Relaxed point defects in Ba3InScO5Cu2Te2 (I4mm)

Each is one defect in a periodic cell, named by the atoms that it adds and removes. Nearby atoms may have rearranged, and its site needn't be the most stable one. Unless it was free, the lattice is the bulk crystal's, which may come from another functional.

In in place of one Ba atom (Ba14Cu10In6O25Sc5Te10, charge -1), loosely relaxed in r2SCAN:
70
Lattice="8.5339 4.267 0 4.267 -8.5339 0 2.1335 2.1335 -14.5574" pbc="T T T"
Ba 8.53 -4.272 -14.542
In 6.401 -6.4 -12.525
O 6.372 -4.26 -12.482
O 10.688 -4.279 -12.452
In 6.408 -2.126 -12.529
O 8.544 -2.104 -12.48
In 10.677 -2.136 -12.522
O 4.268 2.116 -12.461
In 6.405 2.122 -12.534
In 10.674 2.136 -12.523
O 4.271 -2.123 -12.28
O 10.688 0.005 -12.27
O 8.542 2.127 -12.285
O 10.671 4.264 -12.265
O 12.805 -2.142 -12.234
O 6.418 0.001 -12.218
In 8.57 -4.269 -10.841
Ba 4.288 0.018 -10.587
Ba 8.563 -0.013 -10.578
Ba 12.85 0.013 -10.59
Ba 8.526 4.249 -10.58
Te 6.478 -6.345 -8.907
Te 10.7 -2.157 -8.875
Te 6.504 -2.156 -8.834
Te 6.397 2.153 -8.827
Te 10.715 2.154 -8.782
Cu 12.89 -2.133 -7.357
Cu 6.382 -4.266 -7.285
Cu 10.607 -4.25 -7.278
Cu 8.647 -2.154 -7.265
Cu 4.414 -2.076 -7.285
Cu 6.283 -0.012 -7.32
Cu 10.625 -0.043 -7.292
Cu 2.082 0.124 -7.293
Cu 4.286 2.122 -7.271
Cu 8.529 2.121 -7.288
Te 4.241 -4.27 -5.754
Te 8.492 -4.284 -5.714
Te 4.208 0.011 -5.7
Te 8.486 -0.016 -5.741
Te 8.498 4.27 -5.74
Ba 2.111 -2.145 -3.967
Ba 6.387 -2.142 -3.956
Ba 10.654 -2.124 -3.957
Ba 6.376 -6.398 -3.886
Ba 6.381 2.129 -3.945
O 10.659 -4.268 -2.32
O 4.25 -2.139 -2.336
O 8.524 -2.135 -2.286
O 6.394 -0.009 -2.288
O 10.65 -0.005 -2.288
O 8.521 2.123 -2.293
O 4.244 -6.399 -2.22
O 6.393 -4.259 -2.222
O 2.116 -0.014 -2.231
O 4.259 2.125 -2.227
Sc 4.244 -4.252 -2.003
Sc 8.541 -4.262 -2.001
Sc 4.265 -0.024 -2.011
Sc 8.524 -0.008 -2.012
Sc 8.508 4.252 -2.002
O 4.197 -4.153 -0.068
O 8.632 -4.207 -0.063
O 4.319 -0.107 -0.072
O 8.534 -0.002 -0.062
O 8.433 4.188 -0.065
Ba 2.124 -2.127 -0.033
Ba 6.397 -2.149 -0.03
Ba 10.681 -2.141 -0.018
Ba 6.38 2.123 -0.036

In in place of one Cu atom (Ba15Cu9In6O25Sc5Te10, charge +2), relaxed in r2SCAN:
70
Lattice="8.5339 4.267 0 4.267 -8.5339 0 2.1335 2.1335 -14.5574" pbc="T T T"
In 6.402 -6.395 -12.579
In 6.415 -2.129 -12.574
In 10.669 -2.131 -12.551
In 6.398 2.133 -12.569
In 10.682 2.146 -12.561
O 8.54 2.142 -12.359
O 6.407 -4.263 -12.286
O 10.664 -4.269 -12.312
O 4.287 -2.126 -12.304
O 8.537 -2.129 -12.284
O 12.808 -2.126 -12.311
O 6.415 0.001 -12.302
O 10.695 0.01 -12.314
O 4.263 2.142 -12.302
O 10.676 4.278 -12.302
Ba 8.551 -4.269 -10.661
Ba 4.285 0.009 -10.682
Ba 8.57 0.03 -10.677
Ba 12.815 0.018 -10.665
Ba 8.529 4.26 -10.677
Te 10.709 -2.112 -8.91
Te 6.442 2.146 -8.872
Te 10.685 2.158 -8.883
Te 6.429 -6.532 -8.824
Te 6.435 -1.977 -8.821
Cu 10.738 -4.216 -7.375
Cu 10.502 0.021 -7.387
In 6.378 -4.254 -7.28
Cu 12.731 -2.309 -7.286
Cu 4.18 -2.037 -7.274
Cu 8.717 -2.043 -7.277
Cu 4.436 2.046 -7.268
Cu 8.585 2.08 -7.295
Cu 2.088 -0.12 -7.191
Cu 6.362 0.159 -7.182
Te 4.088 -4.288 -5.763
Te 8.659 -4.273 -5.744
Te 4.237 -0.003 -5.695
Te 8.517 -0.011 -5.71
Te 8.489 4.215 -5.716
Ba 6.378 -6.417 -3.91
Ba 2.105 -2.127 -3.907
Ba 6.385 -2.132 -3.898
Ba 10.652 -2.14 -3.886
Ba 6.401 2.1 -3.888
O 4.256 -6.4 -2.304
O 6.393 -4.273 -2.316
O 10.65 -4.274 -2.284
O 4.254 -2.14 -2.295
O 8.524 -2.142 -2.282
O 2.118 0.001 -2.291
O 6.397 -0.016 -2.26
O 10.668 -0.005 -2.291
O 4.251 2.129 -2.29
O 8.527 2.129 -2.27
Sc 4.263 -4.27 -2.011
Sc 8.521 -4.277 -1.997
Sc 4.251 -0.006 -2.02
Sc 8.539 -0.008 -2.009
Sc 8.518 4.269 -2.019
Ba 6.401 -6.411 -0.062
O 4.282 -4.271 -0.082
O 8.514 -4.272 -0.066
O 12.802 -4.253 -0.087
Ba 2.129 -2.13 -0.077
Ba 6.404 -2.116 -0.059
O 4.238 -0.006 -0.085
O 8.569 0 -0.076
Ba 6.397 2.121 -0.058
Ba 10.658 -2.137 -0.043
